Relaxed surfaces of Ta2Ga2C (P63/mmc)

Miller indices refer to the conventional cell with roughly a = 3.1 Å, c = 18.4 Å. A slab's termination, or an adsorbate's site, needn't be the most stable one. Unless it was free, the lattice is the bulk crystal's, which may come from another functional.

A (0001) slab (4 C, 8 Ga and 8 Ta atoms), relaxed in r2SCAN:
20
Lattice="3.0913 0 0 0 5.3543 0 0 0 31.0254" pbc="T T F"
Ga 2.991 1.81 7.413
Ga 1.625 4.487 7.413
Ta 1.526 0.905 9.632
Ta 3.09 3.582 9.632
C 3.076 0.012 10.879
C 1.539 2.69 10.879
Ta 3.081 1.797 12.113
Ta 1.534 4.474 12.113
Ga 1.542 0.902 14.285
Ga 3.074 3.579 14.285
Ga 1.541 0.901 16.737
Ga 3.074 3.578 16.737
Ta 3.081 1.795 18.909
Ta 1.534 4.472 18.909
C 3.076 0.01 20.143
C 1.539 2.687 20.143
Ta 1.526 0.903 21.39
Ta 3.09 3.58 21.39
Ga 2.991 1.807 23.608
Ga 1.625 4.484 23.608

A (10-10) slab (8 C, 16 Ga and 16 Ta atoms), relaxed in r2SCAN:
40
Lattice="3.0913 0 0 0 18.5689 0 0 0 26.5009" pbc="T T F"
Ga 1.546 12.675 7.782
Ga 1.546 15.178 7.782
Ta 0 10.516 8.544
Ta 0 17.337 8.544
C 1.546 0.125 9.121
C 1.546 9.16 9.121
Ta 0 1.192 10.139
Ta 0 8.092 10.139
Ga 0 12.718 10.275
Ga 0 15.136 10.275
Ga 1.546 3.406 10.954
Ga 1.546 5.879 10.954
Ta 1.546 10.53 11.024
Ta 1.546 17.324 11.024
C 0 0.024 11.923
C 0 9.261 11.923
Ta 1.546 1.238 12.841
Ta 1.546 8.047 12.841
Ga 1.546 12.712 12.894
Ga 1.546 15.141 12.894
Ga 0 3.428 13.607
Ga 0 5.857 13.607
Ta 0 10.522 13.66
Ta 0 17.331 13.66
C 1.546 9.308 14.578
C 1.546 18.545 14.578
Ta 0 1.245 15.477
Ta 0 8.039 15.477
Ga 0 12.69 15.547
Ga 0 15.163 15.547
Ga 1.546 3.433 16.226
Ga 1.546 5.851 16.226
Ta 1.546 10.477 16.362
Ta 1.546 17.377 16.362
C 0 9.409 17.38
C 0 18.444 17.38
Ta 1.546 1.232 17.957
Ta 1.546 8.053 17.957
Ga 0 3.391 18.719
Ga 0 5.894 18.719

A (10-11) slab (8 C, 16 Ga and 16 Ta atoms), relaxed in r2SCAN with the first 18 atoms held:
40
Lattice="3.0913 0 0 1.5456 18.7609 0 0 0 26.5126" pbc="T T F"
Ga 3.091 4.785 11.113
Ga 1.546 11.684 11.206
C 3.091 17.615 11.16
Ga 1.546 14.102 11.555
Ta 3.091 9.398 11.778
Ta 1.546 18.714 12.22
C 1.546 8.043 12.485
Ta 3.091 16.133 12.749
Ta 3.091 6.689 13.191
Ga 1.546 1.985 13.414
Ga 1.546 4.403 13.763
C 1.546 17.233 13.81
Ga 3.091 11.301 13.856
Ga 3.091 13.72 14.205
Ta 1.546 9.016 14.428
Ta 3.091 18.332 14.87
C 3.091 7.661 15.134
Ta 1.546 15.751 15.399
Ta 3.091 16.835 7.698
C 1.545 18.086 8.393
Ga 3.091 11.894 8.71
Ga 3.091 14.368 8.959
Ta 1.546 9.701 9.288
Ta 1.545 0.254 9.548
C 3.091 8.289 9.693
Ta 1.546 16.474 10.091
Ta 1.545 7.097 10.557
Ga 3.091 2.343 10.714
Ta 1.546 6.284 15.832
Ga 3.091 1.611 15.975
Ga 3.091 4.006 16.305
Ga 1.545 13.239 16.43
C 3.091 16.732 16.541
Ga 1.546 10.8 16.66
Ta 3.092 8.54 17.088
Ta 1.545 17.945 17.332
C 1.546 7.329 17.93
Ta 3.092 5.912 18.312
Ga 1.546 1.189 18.435
Ga 1.546 3.673 18.79

A (10-12) slab (8 C, 16 Ga and 16 Ta atoms), relaxed in r2SCAN:
40
Lattice="3.0913 0 0 0 19.3254 0 0 0 25.0187" pbc="T T F"
Ta 0 16.084 7.664
Ga 0 11.086 8.057
Ta 1.546 8.852 8.327
C 0 7.403 8.52
C 1.546 17.195 8.541
Ga 0 13.499 8.578
Ta 1.546 6.089 9.185
Ga 0 3.811 9.261
Ga 0 1.384 9.435
Ta 0 18.025 9.787
Ta 1.546 15.396 10.011
Ga 1.546 10.506 10.579
Ta 0 8.182 10.734
Ga 1.546 12.882 11.053
C 1.546 6.698 11.226
C 0 16.402 11.206
Ga 1.546 0.45 11.513
Ta 0 5.265 11.759
Ga 1.546 2.925 11.885
Ta 1.546 17.275 12.444
Ta 0 14.701 12.575
Ga 0 9.725 13.134
Ta 1.546 7.385 13.259
Ga 0 12.2 13.506
C 0 5.952 13.793
C 1.546 15.573 13.812
Ga 0 19.093 13.965
Ta 1.546 4.468 14.285
Ga 0 2.144 14.44
Ta 0 16.579 15.008
Ta 1.546 13.951 15.232
Ga 1.546 11.265 15.584
Ta 0 6.561 15.834
Ga 1.546 8.839 15.757
Ga 1.546 18.477 16.44
C 1.546 5.246 16.499
C 0 14.781 16.478
Ta 0 3.798 16.692
Ga 1.546 1.564 16.962
Ta 1.546 15.891 17.355
